Relaxed structures from a DFT study of these cases:
- MoO2Cl2 adsorbed on a full inhibitor layer of acetic acid (bound by AcOH + OH* → C2H3O2* + H2O; 3.4 per nm²) on amorphous WO3 with 4.1 OH per nm² (a model of tungsten's native oxide)
- the reaction O-H* + MoO2Cl2 → O-MoO2Cl* + HCl at a full inhibitor layer of acetic acid (bound by AcOH + OH* → C2H3O2* + H2O; 3.4 per nm²) on amorphous WO3 with 4.1 OH per nm² (a model of tungsten's native oxide)
- the reaction [C2H3O2]* + MoO2Cl2 → Cl* + [C2H3O2]MoO2Cl at a full inhibitor layer of acetic acid (bound by AcOH + OH* → C2H3O2* + H2O; 3.4 per nm²) on amorphous WO3 with 4.1 OH per nm² (a model of tungsten's native oxide)
- MoO2Cl2 adsorbed on a full inhibitor layer of acetic acid (bound by AcOH + OH* → C2H3O2* + H2O; 3.4 per nm²), less one molecule per cell, on amorphous WO3 with 4.1 OH per nm² (a model of tungsten's native oxide)
- the reaction O-H* + MoO2Cl2 → O-MoO2Cl* + HCl at a full inhibitor layer of acetic acid (bound by AcOH + OH* → C2H3O2* + H2O; 3.4 per nm²), less one molecule per cell, on amorphous WO3 with 4.1 OH per nm² (a model of tungsten's native oxide)
- the reaction [C2H3O2]* + MoO2Cl2 → Cl* + [C2H3O2]MoO2Cl at a full inhibitor layer of acetic acid (bound by AcOH + OH* → C2H3O2* + H2O; 3.4 per nm²), less one molecule per cell, on amorphous WO3 with 4.1 OH per nm² (a model of tungsten's native oxide)

They can include metastable forms and reference structures, such as a clean host or a free molecule. Learned potentials proposed many of the starting structures, and made any amorphous part.

A slab (C6ClH11O77W24), relaxed in r2SCAN+rVV10 with the first 41 atoms held:
119
Lattice="13 0 0 -6.5 11.2583 0 0 0 30" pbc="T T F"
O 9.265 6.312 6
O 4.03 7.802 6.834
O 5.083 1.396 6.901
O 6.802 7.093 6.995
W 8.525 6.497 7.505
O 9.619 2.319 7.848
W 5.19 7.299 7.954
O -4.59 11.031 8.09
O 8.461 4.839 8.161
O -3.351 7.589 8.39
W 5.209 1.922 8.495
O -0.436 8.037 8.541
O 4.078 3.421 8.591
O 6.772 2.964 8.651
O 0 2.267 8.779
O 4.562 5.848 8.786
O 1.914 5.646 9.039
W 8.707 3.062 9.056
O 5.324 8.605 9.173
O 6.236 0.538 9.312
O -2.498 9.727 9.434
O 3.776 1.086 9.534
O 7.17 6.813 9.628
W -1.751 8.041 9.59
W 3.143 4.679 9.686
W -3.952 10.958 9.659
O -5.116 9.355 10.006
O -2.032 6.262 10.066
O 8.383 1.628 10.191
O 9.856 3.882 10.182
O 2.038 3.284 10.321
W 0.402 2.379 10.408
O 1.269 0.734 10.642
W 6.707 8.163 10.662
O -0.513 4.042 10.75
W 7.045 0.512 11.014
O 11.819 1.503 11.228
O 2.555 7.682 11.188
O 1.342 10.29 11.179
O 3.686 5.254 11.291
O -0.996 8.367 11.286
O 5.707 9.827 11.31
W -1.933 4.949 11.438
O 5.268 7.309 11.64
O 5.378 0.174 11.747
O -3.492 10.375 11.767
O 9.26 5.732 12.006
O 7.777 7.886 12.183
W 5.129 11.227 12.214
W 3.574 7.032 12.378
O 7.222 1.703 12.503
O -1.005 6.102 12.456
O 3.22 1.676 12.555
O 3.477 10.96 12.679
O 10.606 3.733 12.777
W 3.864 0.154 12.93
O 0.592 2.759 12.871
W -0.734 8.149 13.166
O 0.992 8.654 13.288
W 8.745 6.781 13.365
O -2.702 7.671 13.442
O 2.301 6.008 13.485
O 3.572 8.418 13.593
O -1.362 9.694 13.645
O 6.095 11.214 13.682
O 4.609 5.789 13.992
O 7.186 5.926 13.953
O 5.272 0.949 14.212
W 6.809 1.849 14.342
O 1.397 11.234 14.294
O 8.668 2.782 14.422
O 6.159 3.461 14.41
W 2.345 9.741 14.424
O 2.648 3.43 14.498
O -3.741 10.908 14.494
W 0.728 3.162 14.562
O 9.626 5.391 14.579
W 10.187 3.66 14.652
O 10.949 1.775 14.762
O -0.871 4.038 14.799
O -0.527 7.251 14.882
O 8.248 8.161 14.883
W 3.073 5.187 15.008
O 3.899 10.445 15.342
W 6.079 5.493 15.425
O 0.456 1.691 15.518
W -4.693 9.798 15.587
W 11.725 0.429 15.7
O 1.248 4.753 15.742
O 1.676 9.031 15.81
O 4.482 4.609 16.089
H -1.245 9.405 16.09
O 6.641 10.363 16.061
H 0.589 5.438 16.174
O 2.885 6.663 16.187
O 5.902 7.018 16.153
C -0.557 7.363 16.191
O 7.349 4.752 16.476
Cl 7.109 1.512 16.609
O 10.164 3.649 16.579
C -1.084 8.605 16.808
O -0.178 6.422 16.887
H 8.129 4.971 17.115
O -3.848 9.681 17.053
O 11.395 0.878 17.303
H -2.028 8.367 17.3
H 4.189 8.429 17.484
C 2.947 6.7 17.567
H -0.384 8.932 17.575
C 10.212 4.35 17.701
H -0.705 4.218 18.045
O 9.322 5.147 17.971
H 2.531 8.73 17.986
C 3.367 8.036 18.081
O 2.688 5.73 18.218
C -1.637 4.049 18.586
H -1.669 2.987 18.84
H 3.651 7.94 19.125
H -1.669 4.668 19.477
